Relaxed surfaces of Sn3Ir2Se3 (R-3)

Miller indices refer to the conventional cell with roughly a = 12.8 Å, c = 15.7 Å. A slab's termination, or an adsorbate's site, needn't be the most stable one. Unless it was free, the lattice is the bulk crystal's, which may come from another functional.

A (11-20) slab (16 Ir, 24 Se and 24 Sn atoms), relaxed in r2SCAN+rVV10 with the first 24 atoms held:
64
Lattice="8.9857 0 0 0.0279 12.7175 0 0 0 26.1646" pbc="T T F"
Ir 2.204 3.117 11.397
Ir 6.783 3.231 11.395
Ir 2.231 9.487 11.395
Ir 6.81 9.601 11.392
Sn 3.001 5.388 12.34
Se 5.879 5.404 12.326
Se 7.64 11.771 12.346
Sn 1.534 11.769 12.352
Sn 4.522 9.651 12.551
Se 8.978 3.208 12.656
Sn 5.845 2.107 13.509
Sn 7.65 8.462 13.519
Se 3.156 2.212 13.597
Se 1.352 8.576 13.587
Sn 0.028 5.202 14.464
Se 4.513 11.458 14.548
Ir 2.292 0.065 14.574
Ir 6.707 6.294 14.564
Ir 2.303 6.426 14.566
Se 4.514 7.618 14.59
Ir 6.725 12.65 14.572
Sn 8.971 1.157 14.675
Se 5.844 4.146 15.541
Se 7.675 10.5 15.551
Sn 7.622 2.093 7.107
Sn 5.844 8.464 7.169
Se 1.378 2.165 7.324
Se 3.135 8.551 7.319
Se 4.473 5.097 8.227
Sn 0.06 11.677 8.249
Ir 2.312 0.101 8.404
Se 4.544 1.094 8.375
Ir 6.609 6.268 8.359
Ir 2.398 6.433 8.397
Ir 6.716 12.634 8.358
Sn 8.97 7.194 8.485
Se 7.655 4.093 9.144
Sn 1.388 4.149 9.176
Sn 3.177 10.529 9.215
Se 5.852 10.457 9.156
Se 0.034 9.445 10.083
Sn 4.499 3.08 10.168
Se 1.413 0.942 10.466
Sn 7.518 0.991 10.455
Se 3.111 7.332 10.487
Sn 5.939 7.375 10.474
Sn 3.146 4.269 15.625
Sn 1.389 10.607 15.578
Se 8.985 3.146 16.49
Sn 4.534 9.403 16.691
Se 1.444 7.286 16.828
Sn 7.562 7.267 16.823
Se 3.082 0.903 16.859
Sn 6 0.93 16.857
Ir 6.707 3.34 17.647
Ir 6.965 9.644 17.636
Ir 2.153 3.191 17.675
Ir 2.098 9.506 17.714
Sn 4.452 3.279 18.699
Se 7.517 5.424 18.735
Se 5.946 11.709 18.739
Sn 3.246 11.659 18.777
Sn 1.32 5.373 18.914
Se 0.025 9.84 18.866

A (4-1-32) slab (32 Ir, 48 Se and 48 Sn atoms), relaxed in r2SCAN+rVV10:
128
Lattice="8.9857 0 0 -0.0557 28.4284 0 0 0 26.7689" pbc="T T F"
Se 4.426 26.003 7.323
Ir 2.248 26.95 7.847
Ir 6.494 27.102 7.908
Sn 8.895 27.915 8.08
Sn 4.43 23.47 8.255
Sn 5.882 2.923 8.434
Se 0.009 9.503 8.438
Sn 7.405 16.987 8.426
Se 1.28 16.908 8.581
Se 3.131 2.772 8.654
Se 7.533 6.171 8.905
Se 5.837 20.299 8.859
Sn 3.057 20.383 9.012
Ir 6.675 22.595 9.129
Se 1.307 25.101 9.114
Sn 7.445 25.064 9.112
Sn 1.28 6.223 9.194
Ir 6.931 8.536 9.224
Sn 5.811 10.935 9.228
Ir 2.194 22.797 9.213
Se 3.081 10.978 9.254
Ir 2.031 8.643 9.402
Sn 3.1 0.203 9.555
Se 5.804 0.203 9.56
Se 7.486 14.214 9.552
Sn 1.028 14.666 9.839
Sn 4.473 7.971 10.025
Se 4.492 17.248 10.037
Se 8.915 22.109 10.159
Sn 8.919 3.261 10.375
Ir 2.279 18.389 10.427
Ir 2.25 4.228 10.522
Ir 6.652 4.356 10.52
Ir 6.666 18.503 10.467
Se 8.961 0.652 10.826
Sn -0.018 19.504 10.77
Se 4.463 5.444 11.073
Sn 4.473 15.009 11.298
Se 3.079 22.612 11.478
Sn 5.771 22.679 11.494
Sn 7.611 8.518 11.633
Se 1.344 8.383 11.673
Sn 1.441 26.017 11.704
Se 7.547 26 11.69
Sn 2.994 11.786 11.802
Se 5.842 11.796 11.837
Ir 6.686 28.399 11.872
Ir 2.171 0.072 11.964
Sn 5.892 2.422 12.01
Ir 6.771 14.167 11.998
Sn 7.505 16.634 11.991
Ir 2.183 14.246 12.07
Se 3.071 2.439 12.167
Se 1.363 16.686 12.162
Se 5.806 20.01 12.347
Se 7.634 5.835 12.449
Sn 3.078 19.893 12.364
Sn 1.36 5.69 12.503
Se 4.486 8.827 12.889
Sn 8.905 23.076 12.888
Sn 4.41 27.806 12.915
Se 8.951 13.65 13.186
Ir 2.234 24.114 13.274
Ir 6.628 24.231 13.334
Ir 2.274 9.904 13.434
Ir 6.668 10.021 13.495
Se 8.937 20.485 13.582
Sn 4.492 6.329 13.854
Sn -0.003 11.059 13.881
Se 4.416 25.308 13.88
Sn 7.598 0.017 14.266
Se 1.268 28.3 14.32
Se 3.096 14.125 14.422
Sn 5.825 14.243 14.404
Se 5.887 3.268 14.602
Se 7.539 17.45 14.607
Ir 6.719 19.889 14.699
Sn 3.066 3.285 14.759
Ir 6.787 5.635 14.805
Sn 1.397 17.502 14.778
Ir 2.131 19.968 14.771
Ir 2.216 5.736 14.897
Se 3.06 22.339 14.932
Sn 5.908 22.349 14.967
Se 1.355 8.135 15.079
Sn 7.461 8.118 15.065
Sn 1.291 25.617 15.135
Se 7.558 25.753 15.096
Sn 3.131 11.456 15.275
Se 5.824 11.523 15.291
Sn 4.429 19.127 15.471
Se 4.495 0.263 15.696
Se -0.003 5.055 15.943
Sn 8.92 14.632 15.999
Ir 2.306 1.351 16.249
Ir 6.708 1.479 16.247
Ir 2.236 15.633 16.302
Ir 6.623 15.746 16.342
Sn 0.039 2.446 16.393
Se -0.013 12.026 16.61
Se 4.41 16.887 16.732
Sn 4.429 26.164 16.744
Sn 7.875 19.47 16.93
Se 3.154 5.503 17.209
Sn 5.858 5.504 17.214
Se 1.416 19.921 17.217
Ir 6.871 25.492 17.367
Sn 3.091 23.2 17.541
Se 5.821 23.157 17.515
Ir 1.971 25.599 17.544
Ir 6.708 11.338 17.555
Ir 2.227 11.54 17.64
Sn 7.623 27.912 17.574
Se 7.596 9.034 17.655
Sn 1.458 9.071 17.657
Sn 5.845 13.752 17.757
Se 3.065 13.836 17.91
Se 1.369 27.965 17.863
Se 5.827 2.935 18.115
Se 7.623 17.227 18.188
Sn 3.076 2.784 18.335
Sn 1.497 17.149 18.342
Se 8.893 24.632 18.331
Sn 4.472 10.665 18.514
Sn 0.007 6.22 18.689
Ir 2.408 7.033 18.861
Ir 6.654 7.185 18.922
Se 4.476 8.133 19.446

A (21-34) slab (32 Ir, 48 Se and 48 Sn atoms), relaxed in r2SCAN+rVV10 with the first 54 atoms held:
128
Lattice="8.9857 0 0 -0.0279 28.402 0 0 0 26.769" pbc="T T F"
Se 8.922 14.502 11.081
Sn 3.098 11.376 11.479
Se 5.788 11.502 11.534
Sn 1.294 25.583 11.471
Se 7.591 25.696 11.543
Sn 1.464 8.11 11.819
Se 7.571 8.115 11.814
Sn 2.931 22.332 11.833
Se 5.809 22.337 11.812
Ir 2.251 5.669 11.907
Ir 2.233 19.876 11.901
Ir 6.655 5.731 12.025
Ir 6.638 19.938 12.019
Se 3.079 3.27 12.114
Sn 5.957 3.275 12.093
Se 1.318 17.493 12.112
Sn 7.424 17.498 12.108
Se 3.1 14.106 12.392
Sn 5.79 14.232 12.447
Se 1.269 28.313 12.384
Sn 7.594 0.024 12.455
Se 8.952 11.106 12.846
Sn 8.944 20.516 12.95
Sn 4.422 25.251 12.968
Se 4.444 6.286 13.08
Ir 6.74 9.94 13.328
Ir 6.713 24.143 13.339
Ir 2.161 9.988 13.43
Ir 2.134 24.192 13.441
Se 4.431 27.846 13.689
Sn 4.452 8.881 13.801
Sn 8.915 13.615 13.819
Se 8.908 23.026 13.923
Sn 1.308 5.706 14.314
Sn 3.085 19.9 14.322
Se 7.605 5.818 14.385
Se 5.774 20.026 14.377
Ir 2.247 -0.001 14.744
Sn 2.945 2.454 14.676
Se 5.823 2.459 14.655
Sn 1.45 16.634 14.662
Se 7.557 16.639 14.657
Ir 2.237 14.194 14.75
Ir 6.651 0.06 14.862
Sn 5.943 11.799 14.936
Ir 6.641 14.255 14.868
Se 3.065 11.795 14.957
Se 1.304 26.017 14.955
Sn 7.41 26.022 14.95
Se 1.283 8.436 15.226
Se 3.086 22.63 15.235
Sn 7.58 8.548 15.298
Sn 5.776 22.756 15.29
Se 8.938 19.63 15.689
Se -0.012 22.307 7.365
Ir 6.823 21.298 7.811
Ir 2.08 21.347 8.127
Sn 4.45 20.456 8.164
Sn -0.025 24.868 8.24
Se 4.371 10.367 8.379
Sn 1.298 17.058 8.408
Se 7.527 17.176 8.647
Se 5.934 3.082 8.655
Se 5.803 13.775 8.875
Se 7.527 28.04 8.853
Sn 3.383 3.139 9.038
Ir 2.264 11.314 9.139
Sn 3.074 13.719 9.138
Ir 2.261 25.554 9.142
Sn 1.29 27.93 9.069
Se 1.225 8.964 9.204
Sn 7.486 8.96 9.227
Se 3.157 23.241 9.152
Sn 6.001 23.253 9.24
Ir 6.403 11.377 9.268
Ir 6.783 25.708 9.282
Se 3.144 5.715 9.519
Sn 5.916 5.852 9.536
Se 1.277 19.654 9.562
Sn 7.586 19.723 9.628
Sn 8.871 11.991 9.936
Se 8.95 2.619 10.054
Se 4.461 26.178 10.227
Sn 4.407 16.672 10.365
Ir 6.747 1.42 10.495
Ir 6.694 15.626 10.512
Ir 2.094 15.698 10.518
Ir 2.151 1.462 10.569
Sn 4.458 0.338 10.929
Se 4.448 19.286 10.865
Sn 8.928 4.899 11.234
Sn 8.96 0.831 15.535
Sn 4.444 5.392 15.84
Se 4.426 14.845 15.904
Ir 6.751 4.267 16.201
Ir 2.155 4.309 16.274
Ir 6.781 18.434 16.251
Ir 2.181 18.506 16.257
Sn 4.467 17.459 16.404
Se 4.413 7.954 16.542
Se 8.938 3.11 16.715
Sn 0.003 22.14 16.833
Sn 1.288 14.409 17.141
Se 7.597 14.477 17.207
Sn 2.958 28.28 17.233
Se 5.758 0.015 17.25
Ir 2.091 8.423 17.487
Sn 2.873 10.879 17.529
Ir 2.471 22.755 17.501
Sn 1.388 25.172 17.542
Ir 6.613 8.578 17.627
Se 5.717 10.89 17.617
Sn 5.801 20.413 17.631
Ir 6.61 22.818 17.63
Se 7.649 25.168 17.565
Sn 5.519 2.591 17.731
Sn 7.584 6.202 17.7
Se 1.348 6.092 17.916
Se 3.072 20.357 17.894
Se 2.969 2.648 18.115
Se 1.347 16.956 18.122
Sn 7.576 17.073 18.361
Se 4.504 23.764 18.39
Sn 8.899 9.264 18.529
Ir 6.794 12.785 18.642
Sn 4.425 13.676 18.605
Ir 2.051 12.834 18.958
Se 8.886 11.824 19.404

A (10-11) slab (16 Ir, 24 Se and 24 Sn atoms), relaxed in r2SCAN+rVV10:
64
Lattice="8.9857 0 0 -0.0139 8.9857 0 0 0 32.3254" pbc="T T F"
Sn 1.296 3.384 7.179
Se 7.705 3.391 7.35
Se 5.863 0.04 8.401
Sn 3.146 0.051 8.727
Se 4.461 5.837 8.681
Sn 4.465 3.244 8.991
Ir 6.731 2.234 9.408
Ir 2.16 2.321 9.423
Ir 2.33 6.726 9.491
Ir 6.567 6.939 9.508
Sn 7.487 4.586 10.112
Sn 8.972 7.676 10.091
Se 1.317 4.533 10.25
Se 8.951 1.368 10.272
Se 3.163 1.372 11.695
Sn 5.866 1.537 11.693
Sn 3.143 7.536 11.731
Se 5.861 7.629 11.668
Sn 1.439 4.489 13.009
Se 7.607 4.49 12.963
Se 8.973 7.659 13.021
Sn 8.958 1.36 13.155
Ir 6.761 6.693 13.84
Ir 2.271 2.205 13.882
Ir 6.697 2.306 13.981
Ir 2.173 6.775 13.968
Sn 4.474 5.838 14.653
Se 4.474 3.157 14.798
Sn 5.976 8.977 14.795
Se 3.09 0 14.852
Se 1.302 5.875 16.144
Sn 1.346 3.014 16.161
Se 7.642 3.139 16.181
Sn 7.598 5.999 16.165
Sn 2.968 0.036 17.531
Se 5.868 0.028 17.473
Se 4.47 5.857 17.527
Sn 4.47 3.176 17.672
Ir 2.247 6.707 18.345
Ir 6.771 2.239 18.358
Ir 6.672 6.809 18.444
Ir 2.183 2.321 18.485
Sn 8.971 7.654 19.17
Se 8.957 1.355 19.304
Sn 7.505 4.525 19.316
Se 1.337 4.524 19.362
Sn 5.801 1.477 20.594
Sn 3.078 7.477 20.633
Se 5.781 7.641 20.631
Se 3.083 1.384 20.658
Se 7.627 4.481 22.076
Se -0.007 7.645 22.053
Sn 8.958 1.338 22.235
Sn 1.457 4.427 22.213
Ir 2.376 2.075 22.818
Ir 6.614 2.288 22.834
Ir 6.784 6.693 22.902
Ir 2.213 6.78 22.917
Sn 4.479 5.769 23.334
Se 4.483 3.176 23.644
Sn 5.798 8.963 23.599
Se 3.081 8.974 23.924
Se 1.239 5.622 24.976
Sn 7.648 5.63 25.146

A (21-31) slab (24 Ir, 36 Se and 36 Sn atoms), relaxed in r2SCAN+rVV10 with the first 33 atoms held:
96
Lattice="8.9857 0 0 0.0418 20.105 0 0 0 27.1599" pbc="T T F"
Se 8.992 8.679 11.579
Se 4.499 3.842 11.964
Sn 5.859 7.365 12.041
Sn 3.015 10.847 11.968
Se 5.893 10.867 11.96
Se 3.17 7.437 12.158
Ir 6.711 4.966 12.363
Ir 2.306 5.091 12.407
Ir 2.245 15.035 12.365
Ir 6.824 15.143 12.399
Se 7.661 2.617 12.613
Sn 1.364 2.704 12.714
Sn 8.985 6.095 12.847
Se 1.415 19.298 12.782
Sn 7.521 19.303 12.776
Sn 4.492 1.269 13.257
Sn 4.536 14.826 13.515
Sn 0.042 10 13.924
Sn 1.548 16.898 13.995
Se 7.654 16.902 13.99
Sn 7.664 13.391 14.057
Se 1.366 13.478 14.158
Ir 2.204 0.952 14.372
Ir 6.783 1.06 14.406
Ir 6.721 11.004 14.364
Ir 2.317 11.129 14.408
Se 5.858 8.658 14.613
Sn 3.168 8.731 14.73
Se 3.134 5.228 14.811
Sn 6.013 5.248 14.803
Se 4.528 12.253 14.807
Se 0.036 7.416 15.192
Se 8.978 0.641 15.595
Se 0.009 3.055 7.308
Se 4.511 11.861 8.026
Sn 5.898 15.443 8.032
Se 3.204 15.446 8.24
Sn 7.566 7.325 8.434
Ir 6.976 3.167 8.549
Ir 6.656 12.964 8.482
Ir 2.01 2.903 8.556
Se 7.755 10.665 8.564
Ir 2.421 13.123 8.582
Se 1.429 7.232 8.672
Sn 1.32 10.827 8.875
Sn 8.995 13.873 8.91
Sn 4.505 2.833 9.393
Sn 4.534 9.451 9.368
Sn 0.075 18.114 9.856
Sn 1.463 4.943 9.972
Se 7.581 4.924 10.006
Sn 7.598 1.316 10.111
Se 1.335 1.394 10.245
Ir 2.225 8.967 10.327
Ir 6.851 9.031 10.323
Ir 6.727 19.03 10.424
Ir 2.281 19.203 10.538
Se 4.497 0.188 10.628
Se 5.848 16.748 10.631
Sn 3.153 16.79 10.674
Se 3.146 13.298 10.848
Sn 5.965 13.318 10.837
Se 0.039 15.438 11.121
Sn 3.062 2.789 15.928
Se 5.885 2.803 15.924
Se 4.504 15.902 16.007
Sn 5.849 19.461 16.114
Se 3.178 19.503 16.177
Ir 2.177 7.066 16.444
Ir 6.8 7.132 16.444
Ir 6.67 17.054 16.447
Ir 2.308 17.168 16.47
Se 7.617 14.679 16.553
Sn 1.336 14.771 16.662
Sn 8.969 18.123 16.7
Sn 7.6 11.224 16.806
Se 1.439 11.253 16.802
Sn 4.547 13.164 17.316
Sn 4.494 6.668 17.405
Sn 0.045 2.281 17.882
Sn 7.707 5.3 17.93
Se 7.599 8.9 18.06
Ir 6.622 3.001 18.192
Se 1.281 5.461 18.236
Ir 2.39 3.162 18.288
Sn 1.438 8.808 18.306
Ir 2.1 13.063 18.332
Ir 6.94 13.218 18.29
Se 5.843 0.66 18.556
Sn 3.145 0.703 18.73
Se 4.532 4.26 18.76
Se 3.127 17.34 18.904
Sn 5.959 17.325 18.976
Se 8.991 13.117 19.568
Sn 3.38 14.838 19.677
Se 5.935 14.709 20.13

A (12-32) slab (24 Ir, 36 Se and 36 Sn atoms), relaxed in r2SCAN+rVV10:
96
Lattice="12.7175 0 0 0.0197 15.5556 0 0 0 25.5643" pbc="T T F"
Se 4.074 7.826 7.347
Sn 8.126 5.072 7.442
Ir 12.659 6.256 7.41
Ir 6.122 6.522 7.564
Sn 9.515 1.469 7.819
Se 11.767 4.137 7.828
Se 9.696 9.437 8.017
Sn 2.227 6.104 8.542
Se 1.038 10.102 8.648
Sn 12.098 12.087 8.712
Se 1.61 13.522 8.775
Sn 7.655 7.977 8.986
Sn 5.218 12.936 9.025
Ir 9.591 3.854 9.071
Se 7.6 15.533 9.107
Se 11.462 15.525 9.123
Sn 0.942 2.895 9.248
Sn 11.614 7.737 9.164
Ir 3.012 11.554 9.232
Ir 3.276 3.845 9.334
Ir 9.633 11.634 9.267
Se 5.406 5.1 9.376
Se 4.113 1.521 9.571
Sn 4.296 9.373 9.578
Se 9.614 6.236 10.168
Sn 7.336 3.444 10.28
Se 7.349 11.437 10.301
Sn 9.578 14.048 10.266
Se 2.268 7.715 10.757
Sn 2.086 15.46 10.774
Ir 6.253 1.228 10.924
Ir 12.613 1.303 10.901
Ir 0.127 9.097 10.978
Ir 6.487 9.115 10.966
Se 10.448 2.615 11.09
Sn 10.626 10.364 11.212
Se 5.378 14.505 11.497
Sn 5.478 6.845 11.645
Se 3.21 4.17 11.739
Sn 3.213 12.004 11.673
Se 8.601 8.773 12.24
Sn 8.43 0.954 12.307
Se 7.385 5.183 12.604
Sn 1.161 2.677 12.71
Ir 3.184 6.456 12.748
Ir 9.552 6.461 12.716
Sn 7.296 13.083 12.691
Se 5.14 10.305 12.797
Se 1.278 10.449 12.767
Ir 3.233 14.298 12.816
Ir 9.584 14.293 12.848
Sn 5.237 2.521 12.855
Sn 11.839 7.671 12.873
Se 11.73 0.015 12.96
Sn 10.685 4.244 13.258
Se 10.535 11.981 13.324
Se 3.188 1.029 13.825
Sn 3.205 8.751 13.891
Sn 0.94 13.909 13.919
Se 1.04 6.249 14.067
Sn 8.51 10.391 14.352
Se 8.668 2.584 14.474
Ir 0.145 3.971 14.64
Ir 12.648 11.639 14.598
Ir 6.29 11.657 14.586
Ir 6.503 3.895 14.663
Sn 4.332 5.295 14.79
Se 4.15 13.039 14.808
Sn 11.779 1.754 15.284
Sn 9.558 6.706 15.298
Se 11.786 9.317 15.263
Se 9.521 14.518 15.396
Se 2.286 3.678 15.993
Sn 2.122 11.381 15.986
Se 0.992 0.098 16.188
Ir 3.122 1.354 16.23
Sn 5.457 2.304 16.317
Ir 9.502 9.121 16.297
Ir 3.406 9.2 16.332
Se 7.673 5.229 16.441
Sn 7.521 13.017 16.401
Ir 9.525 1.345 16.494
Se 11.535 5.222 16.458
Sn 1.2 7.818 16.539
Sn 11.48 12.777 16.579
Se 4.808 7.232 16.789
Sn 7.038 8.667 16.852
Se 5.38 10.653 16.916
Sn 4.191 14.651 17.022
Se 9.439 11.318 17.547
Se 7.348 1.061 17.736
Sn 9.601 3.73 17.745
Ir 0.296 14.232 18
Sn 10.989 0.126 18.122
Se 2.344 12.928 18.217
Ir 6.477 14.498 18.155
